Relaxed surfaces of HgCu2ZnSnLi2SiS8 (P2)

Miller indices refer to the conventional cell with roughly a = 5.5 Å, b = 10.8 Å, c = 5.5 Å, beta = 90.1°. A slab's termination, or an adsorbate's site, needn't be the most stable one. Unless it was free, the lattice is the bulk crystal's, which may come from another functional.

A (011) slab (6 Cu, 3 Hg, 6 Li, 24 S, 3 Si, 3 Sn and 3 Zn atoms), relaxed in r2SCAN with the first 19 atoms held:
48
Lattice="5.5708 0 0 0.0201 11.9307 0 0 0 28.4867" pbc="T T F"
Li 2.785 2.525 11.473
Li 5.581 8.342 11.551
S 4.222 4.413 12.038
S 1.637 10.043 12.257
Zn 2.795 6.172 12.685
Hg 0 0.011 12.787
S 1.51 1.939 13.467
S 4.091 7.988 13.464
Sn 0.01 3.779 13.936
Si 2.806 9.623 13.999
S 1.369 5.699 14.498
S 3.974 11.294 14.648
Cu 0.02 7.455 15.132
Cu 2.795 1.263 15.251
S 1.52 9.129 15.646
S 4.081 3.114 15.714
Li 2.806 5.085 16.371
Li 0.03 10.902 16.449
S 4.242 6.974 16.936
S 4.133 1.929 7.186
S 1.719 7.39 7.353
Hg 0.313 9.138 8.307
Zn 3.094 3.527 8.357
S 1.506 11.34 8.433
S 4.183 5.518 8.559
Sn 5.536 1.197 8.934
Si 2.817 7.057 9.086
S 1.299 3.123 9.718
S 3.923 8.794 9.8
Cu 0.013 4.951 10.244
Cu 2.736 10.737 10.243
S 4.086 0.571 10.837
S 1.532 6.596 10.796
S 1.7 0.658 17.206
Zn 2.821 8.739 17.524
Hg 0.005 2.477 17.559
S 1.505 4.472 18.347
S 4.118 10.527 18.416
Sn 5.565 6.309 18.843
Si 2.814 0.236 18.995
S 1.419 8.221 19.406
S 3.956 1.966 19.631
Cu 0.385 10.2 19.577
Cu 3.205 4.112 19.692
Li 0.5 1.741 20.575
S 1.667 11.663 20.668
S 4.468 5.541 20.856
Li 2.796 7.113 20.899

A (110) slab (6 Cu, 3 Hg, 6 Li, 24 S, 3 Si, 3 Sn and 3 Zn atoms), relaxed in r2SCAN with the first 20 atoms held:
48
Lattice="5.5269 0 0 -0.0203 11.9511 0 0 0 28.6045" pbc="T T F"
S 4.29 4.063 11.382
S 1.481 10.006 11.607
Li 2.763 2.305 12.147
Li -0.01 8.132 12.069
S 1.371 6.216 12.677
S 4.183 0.504 13.031
Cu 0 4.468 13.286
Cu 2.753 10.67 13.406
S 4.026 8.811 13.874
S 1.237 2.669 14.029
Sn 2.763 6.86 14.546
Si 0.01 1.005 14.61
S 4.156 4.954 15.072
S 1.343 11.37 15.09
Zn 2.774 3.173 15.752
Hg 0 9.344 15.855
S 4.31 1.467 16.311
S 1.501 7.409 16.536
Li 0.01 5.536 16.997
Li 2.763 11.659 17.075
Li 5.409 10.312 7.488
S 1.494 8.708 7.572
Li 2.482 3.961 7.742
S 4.539 2.978 7.907
Cu 0.278 7.316 8.8
Cu 3.156 1.533 8.942
S 3.93 11.393 8.87
S 1.236 5.285 9.128
Sn 2.631 9.429 9.574
Si 5.515 3.61 9.685
S 4.095 7.574 10.146
S 1.369 2.009 10.163
Zn 2.767 5.778 10.898
Hg 5.479 11.928 10.978
S 1.421 3.647 17.567
S 4.19 9.858 17.91
Cu 0.018 1.946 18.242
Cu 2.743 8.103 18.404
S 4.005 6.213 18.772
S 1.244 0.091 18.871
Sn 2.784 4.232 19.536
Si 0 10.363 19.558
S 4.24 2.398 20.045
S 1.411 8.862 20.089
Zn 3.114 0.427 20.153
Hg 0.415 6.639 20.406
S 4.344 10.832 21.197
S 1.439 4.698 21.427

A (120) slab (6 Cu, 3 Hg, 6 Li, 24 S, 3 Si, 3 Sn and 3 Zn atoms), relaxed in r2SCAN with the first 23 atoms held:
48
Lattice="5.5269 0 0 -0.0406 15.3599 0 0 0 25.7945" pbc="T T F"
S 4.29 3.704 10.926
Zn 2.753 5.499 10.944
S 4.136 7.404 10.871
Sn 2.743 9.378 10.985
S 4.005 11.442 10.975
Li 2.763 1.794 11.085
Cu 2.733 13.353 11.127
S 4.143 15.164 11.345
S 1.371 5.327 12.843
Cu 0 3.477 12.859
Li -0.01 7.338 12.881
S 1.323 13.476 12.947
S 1.237 1.534 12.985
S 1.481 9.26 13.046
Hg -0.02 11.311 13.021
Si -0.03 15.132 13.002
S 4.156 3.363 14.706
Zn 2.774 1.458 14.779
Sn 2.763 5.337 14.82
S 4.026 7.401 14.809
S 4.27 15.023 14.76
Li 2.743 13.113 14.92
Cu 2.753 9.312 14.962
S 4.466 3.372 7.352
Li 2.254 4.008 7.534
S 3.264 14.65 7.698
Cu 3.407 1.46 7.95
S 1.425 9.379 9
S 1.877 13.726 9.02
S 1.216 5.472 9.075
Hg 5.414 15.284 9.096
S 1.419 2.092 9.151
Si 5.504 3.687 9.175
Li 0.331 11.456 9.29
Cu 0.355 7.507 9.517
S 4.207 11.117 15.176
Li 0.125 3.391 16.537
Hg 0.369 7.418 16.469
S 1.398 1.433 16.648
S 1.21 12.896 16.821
Cu -0.012 14.951 16.776
S 1.542 5.266 16.895
S 1.496 9.518 16.9
Si 0.021 11.067 16.876
Zn 3.157 12.693 18.064
S 3.989 14.742 18.521
S 4.389 10.908 18.597
Sn 1.816 0.468 18.895

A (101) slab (12 Cu, 6 Hg, 12 Li, 48 S, 6 Si, 6 Sn and 6 Zn atoms), relaxed in r2SCAN:
96
Lattice="7.833 0 0 0 21.1466 0 0 0 26.1184" pbc="T T F"
S 1.973 16.893 6.838
S 5.896 16.703 7.119
S 1.924 1.925 7.204
S 1.985 12.015 7.248
Zn 0.212 15.846 7.564
Cu 3.808 15.975 7.558
Hg 3.135 0.088 7.929
Cu 0.726 10.473 8.002
S 7.816 19.709 8.748
Li 1.909 18.143 8.855
S 7.819 8.788 9.039
Si 1.971 13.062 9.033
Sn 5.967 18.22 8.974
Si 1.983 2.909 9.121
S 3.745 14.313 9.096
S 0.245 4.085 9.152
S 3.773 4.08 9.166
Sn 5.591 7.696 9.165
S 3.797 9.249 9.19
S 0.133 14.208 9.186
Li 5.816 13.094 9.28
Li 2.044 7.599 9.382
S 3.916 19.55 9.363
Li 5.956 3.051 9.462
S 2.089 1.494 10.797
Hg 0.023 21.13 10.803
S 2.124 11.934 10.892
Cu 7.792 15.574 11.026
S 1.899 16.841 10.977
S 5.897 16.89 11.015
Cu 3.896 0.071 11.076
Cu 3.833 10.438 11.106
Hg 0.076 10.453 11.05
Zn 3.909 15.612 11.054
Cu 7.753 5.059 11.185
S 5.888 6.344 11.189
S 5.752 1.427 11.25
Zn 3.924 5.043 11.256
S 5.737 11.823 11.31
S 1.919 6.272 11.352
S 7.644 14.288 12.933
Sn 1.908 18.326 12.88
Li 5.852 18.376 12.942
S 3.861 19.761 12.855
Li 1.925 2.521 13.027
Si 5.863 13.098 13.032
S 4.094 14.318 13.033
Si 5.855 2.525 13.087
S 7.624 3.744 13.085
S 3.892 9.211 13.065
Li 1.961 13.095 13.091
S 7.827 19.784 13.054
S 4.075 3.714 13.185
Sn 1.978 7.753 13.239
Li 5.866 7.802 13.176
S 0.025 9.188 13.264
S 5.982 1.249 14.808
S 1.966 16.845 14.766
S 5.967 12 14.868
Cu 3.966 15.632 14.933
Zn 7.795 15.617 14.862
S 5.83 16.917 14.93
Cu 7.822 10.644 15.042
Cu 0.052 21.011 15.012
Cu 3.926 5.001 15.092
Zn 7.809 5.038 15.064
S 1.986 6.268 15.141
S 5.822 6.317 15.104
Hg 3.809 21.027 15.068
S 1.762 1.361 15.227
Hg 3.863 10.557 15.315
S 1.796 12.067 15.321
Li 5.763 13.625 16.657
Li 1.841 18.172 16.736
Li 5.903 2.521 16.838
S 7.802 8.976 16.755
S 3.752 3.635 16.933
S 0.088 19.822 16.929
S 0.14 3.74 17.022
Si 1.903 13.482 16.997
S 0.113 14.653 16.953
S 3.641 14.658 16.967
Sn 6.127 18.269 16.953
Si 1.914 2.488 17.086
Sn 5.751 7.647 17.144
S 3.899 19.361 17.079
Li 1.976 7.569 17.264
S 3.902 9.136 17.371
Cu 3.16 21.046 18.116
Hg 0.75 10.661 18.19
Zn 3.673 5.272 18.554
Cu 0.077 5.402 18.561
S 1.9 1.441 18.871
S 1.961 12.498 18.914
S 5.822 6.13 19
S 1.912 6.32 19.28

A (101) slab (12 Cu, 6 Hg, 12 Li, 48 S, 6 Si, 6 Sn and 6 Zn atoms), relaxed in r2SCAN:
96
Lattice="7.833 0 0 0 21.1466 0 0 0 26.1184" pbc="T T F"
S 1.973 16.867 6.864
S 5.901 16.701 7.133
S 1.924 1.923 7.202
S 1.991 12.021 7.259
Zn 0.204 15.829 7.587
Cu 3.819 15.967 7.568
Hg 3.135 0.09 7.932
Cu 0.744 10.465 8.004
S 7.817 19.708 8.753
Li 1.905 18.141 8.872
S 7.814 8.784 9.032
Si 1.969 13.059 9.048
Sn 5.969 18.224 8.99
Si 1.982 2.91 9.118
S 0.243 4.085 9.145
Sn 5.579 7.66 9.087
S 3.745 14.316 9.111
S 3.771 4.078 9.16
S 3.811 9.26 9.19
S 0.126 14.201 9.205
Li 5.809 13.071 9.277
Li 2.048 7.634 9.39
S 3.913 19.547 9.364
Li 5.954 3.052 9.454
S 2.089 1.494 10.794
Hg 0.025 21.13 10.816
S 2.12 11.936 10.905
Hg 0.069 10.436 11.023
Cu 7.791 15.576 11.04
S 1.901 16.841 10.988
S 5.899 16.894 11.028
Cu 3.896 0.071 11.08
Cu 3.839 10.443 11.108
Zn 3.913 15.614 11.072
S 5.751 1.427 11.242
Zn 3.935 5.059 11.243
Cu 7.747 5.075 11.169
S 5.885 6.362 11.168
S 1.919 6.275 11.342
S 5.741 11.825 11.321
S 7.646 14.293 12.947
Sn 1.909 18.328 12.891
S 3.858 19.767 12.859
Li 1.924 2.527 13.021
Si 5.867 13.102 13.04
S 4.098 14.322 13.047
Li 5.846 18.377 12.967
Si 5.851 2.528 13.078
S 7.62 3.749 13.072
S 3.893 9.21 13.061
Li 1.961 13.1 13.097
S 7.825 19.783 13.057
S 4.072 3.719 13.171
Sn 1.976 7.755 13.228
Li 5.872 7.804 13.151
S 0.028 9.194 13.259
S 5.977 1.251 14.797
S 1.967 16.848 14.777
S 5.968 12 14.876
Cu 3.971 15.648 14.95
Zn 7.784 15.632 14.875
Zn 7.806 5.04 15.046
Cu 7.823 10.644 15.038
S 5.834 16.936 14.95
Cu 0.047 21.016 15.011
Cu 3.927 5.002 15.078
S 1.985 6.268 15.131
S 5.82 6.32 15.09
Hg 3.817 21.009 15.095
S 1.765 1.363 15.214
Hg 3.86 10.556 15.302
S 1.796 12.067 15.324
Li 5.765 13.626 16.664
Li 1.837 18.207 16.729
Li 5.909 2.498 16.841
S 7.805 8.974 16.754
S 3.759 3.627 16.913
S 0.075 19.833 16.929
S 0.14 3.743 17.007
Si 1.904 13.484 17
S 0.114 14.651 16.958
S 3.643 14.658 16.974
Sn 6.14 18.233 17.032
Si 1.916 2.485 17.07
Sn 5.749 7.651 17.128
S 3.904 19.357 17.086
Li 1.981 7.568 17.247
S 3.902 9.134 17.365
Cu 3.142 21.039 18.114
Hg 0.75 10.663 18.186
Zn 3.681 5.256 18.531
Cu 0.067 5.393 18.551
S 1.894 1.448 18.859
S 1.961 12.497 18.917
S 5.818 6.127 18.985
S 1.913 6.294 19.254
